Relaxed structures: P6/mmm YSi2(10-10) on P4/nmm BiOF(001)

4 cells of YSi2(10-10) on 5 of BiOF(001), with [1-210] along [120]; the film is strained by +4.9% and +2.5% in the plane and −3.3% along its normal. The learned potential PET-MAD placed the film on the substrate, for up to three pairs of terminations. DFT then relaxed up to 6 Å on each side of the interface, with the rest of the substrate held and the rest of the film rigid, and the same atoms of each slab alone.

The interface (30 Bi, 30 F, 30 O, 32 Si and 16 Y atoms), relaxed in r2SCAN+rVV10:
138
Lattice="3.7289 7.4578 0 -7.4578 3.7289 0 0 0 44.8" pbc="T T F"
F -5.457 3.902 6.658
F -1.728 3.902 6.658
F -5.457 7.631 6.658
F -1.728 7.631 6.658
F 2.001 7.631 6.658
Bi -0.102 1.746 7.482
Bi -3.831 5.475 7.482
Bi -0.102 5.475 7.482
Bi -3.831 9.204 7.482
Bi -0.102 9.204 7.482
O -1.885 1.847 8.79
O -3.744 3.707 8.789
O -0.016 3.707 8.789
O -5.613 5.576 8.79
O -1.885 5.576 8.79
O 1.844 5.576 8.79
O -3.744 7.436 8.789
O -0.016 7.436 8.789
O 3.713 7.435 8.789
O -1.885 9.305 8.79
Bi -5.639 3.669 10.078
Bi -1.91 3.669 10.078
Bi 1.819 3.669 10.078
Bi -1.91 7.398 10.078
Bi 1.819 7.398 10.078
F -3.68 1.938 10.951
F 0.049 1.938 10.951
F -3.68 5.666 10.951
F 0.049 5.666 10.951
F -3.68 9.395 10.951
F -5.593 3.729 12.832
F -1.864 3.729 12.832
F 1.864 3.729 12.832
F -1.864 7.458 12.832
F 1.864 7.458 12.832
Bi -3.729 1.864 13.681
Bi 0 1.864 13.681
Bi -3.729 5.593 13.681
Bi 0 5.593 13.681
Bi -3.729 9.322 13.681
O 0 0 14.979
O -1.864 1.864 14.979
O -3.729 3.729 14.979
O 0 3.729 14.979
O -5.593 5.593 14.979
O -1.864 5.593 14.979
O 1.864 5.593 14.979
O -3.729 7.458 14.979
O 0 7.458 14.979
O -1.864 9.322 14.979
Bi -5.593 3.729 16.276
Bi -1.864 3.729 16.276
Bi 1.864 3.729 16.276
Bi -1.864 7.458 16.276
Bi 1.864 7.458 16.276
F -3.729 1.864 17.126
F 0 1.864 17.126
F -3.729 5.593 17.126
F 0 5.593 17.126
F -3.729 9.322 17.126
F 1.738 3.669 19.006
F -5.454 3.803 19.001
F 1.744 7.443 19.015
F -1.747 7.456 19.018
F -1.864 3.737 19.05
Bi -3.734 9.323 19.838
Bi -0.012 1.963 19.867
Bi -3.719 5.5 19.863
Bi -0.004 5.653 19.89
Bi 0.003 9.269 19.89
O -7.439 3.732 21.046
O -5.595 5.598 21.148
O 1.862 5.579 21.126
O -3.747 7.464 21.058
O -1.862 9.339 21.114
O -1.864 1.875 21.2
O -3.729 3.707 21.226
O -0.001 3.753 21.242
O -1.865 5.588 21.203
O 0 7.459 21.263
Bi -5.69 3.727 22.415
Bi -5.504 7.451 22.414
Bi -1.873 3.733 22.506
Bi -1.969 7.441 22.484
Bi 1.973 7.475 22.485
F -3.718 9.36 23.026
F 0.026 1.525 23.126
F -3.746 5.92 23.122
F -3.002 1.779 23.871
F -0.791 5.68 23.891
Si 0.058 2.745 25.586
Si -3.863 4.712 25.587
Si 2.024 6.416 25.585
Si -2.098 8.491 25.59
Y -2.876 1.864 26.093
Y -0.941 5.599 26.115
Y -6.552 3.763 26.726
Y -4.713 7.42 26.725
Si -0.099 2.865 27.829
Si -3.722 4.593 27.832
Si 1.781 6.572 27.814
Si -1.873 8.344 27.822
Si -0.967 0.951 28.928
Si -4.708 2.77 28.932
Si 0.913 4.675 28.933
Si -2.83 6.493 28.926
Y -1.901 3.723 30.114
Y -5.629 5.588 30.128
Y -0.036 7.451 30.103
Y -3.764 9.317 30.133
Si -0.968 0.927 31.212
Si -4.697 2.792 31.212
Si 0.896 4.656 31.212
Si -2.832 6.521 31.212
Si -0.04 2.793 32.294
Si -3.769 4.657 32.294
Si 1.824 6.522 32.294
Si -1.905 8.386 32.294
Y -2.836 1.859 33.413
Y -6.565 3.723 33.413
Y -0.971 5.588 33.413
Y -4.7 7.452 33.413
Si -0.032 2.786 34.596
Si -3.761 4.651 34.596
Si 1.833 6.515 34.596
Si -1.896 8.38 34.596
Si -0.973 0.929 35.731
Si -4.702 2.794 35.731
Si 0.892 4.658 35.731
Si -2.837 6.523 35.731
Y -1.9 3.726 36.937
Y -5.629 5.59 36.937
Y -0.035 7.455 36.937
Y -3.764 9.319 36.937
Si -0.967 0.925 38.001
Si -4.696 2.79 38.001
Si 0.898 4.654 38.001
Si -2.831 6.519 38.001

The strained slab of P6/mmm YSi2(10-10) alone (32 Si and 16 Y atoms), relaxed in r2SCAN+rVV10:
48
Lattice="3.7289 7.4578 0 -7.4578 3.7289 0 0 0 25.6" pbc="T T F"
Si -0.04 2.793 6.628
Si -3.769 4.657 6.628
Si 1.824 6.522 6.628
Si -1.905 8.386 6.628
Y -2.84 1.862 7.707
Y -6.569 3.726 7.707
Y -0.975 5.591 7.706
Y -4.704 7.455 7.706
Si -0.045 2.795 8.878
Si -3.774 4.659 8.878
Si 1.819 6.524 8.878
Si -1.91 8.388 8.878
Si -0.971 0.927 9.976
Si -4.699 2.791 9.976
Si 0.894 4.656 9.976
Si -2.835 6.52 9.976
Y -1.904 3.724 11.163
Y -5.633 5.588 11.163
Y -0.04 7.453 11.163
Y -3.769 9.317 11.163
Si -0.971 0.928 12.264
Si -4.7 2.792 12.264
Si 0.894 4.657 12.264
Si -2.835 6.521 12.264
Si -0.043 2.793 13.347
Si -3.772 4.658 13.347
Si 1.821 6.522 13.347
Si -1.907 8.387 13.347
Y -2.839 1.859 14.465
Y -6.567 3.724 14.465
Y -0.974 5.588 14.465
Y -4.703 7.452 14.465
Si -0.035 2.787 15.648
Si -3.764 4.651 15.648
Si 1.83 6.516 15.648
Si -1.899 8.38 15.648
Si -0.976 0.93 16.783
Si -4.705 2.794 16.783
Si 0.889 4.659 16.783
Si -2.84 6.523 16.783
Y -1.903 3.726 17.989
Y -5.632 5.59 17.989
Y -0.038 7.455 17.989
Y -3.767 9.319 17.989
Si -0.969 0.926 19.053
Si -4.698 2.79 19.053
Si 0.895 4.655 19.053
Si -2.834 6.519 19.053
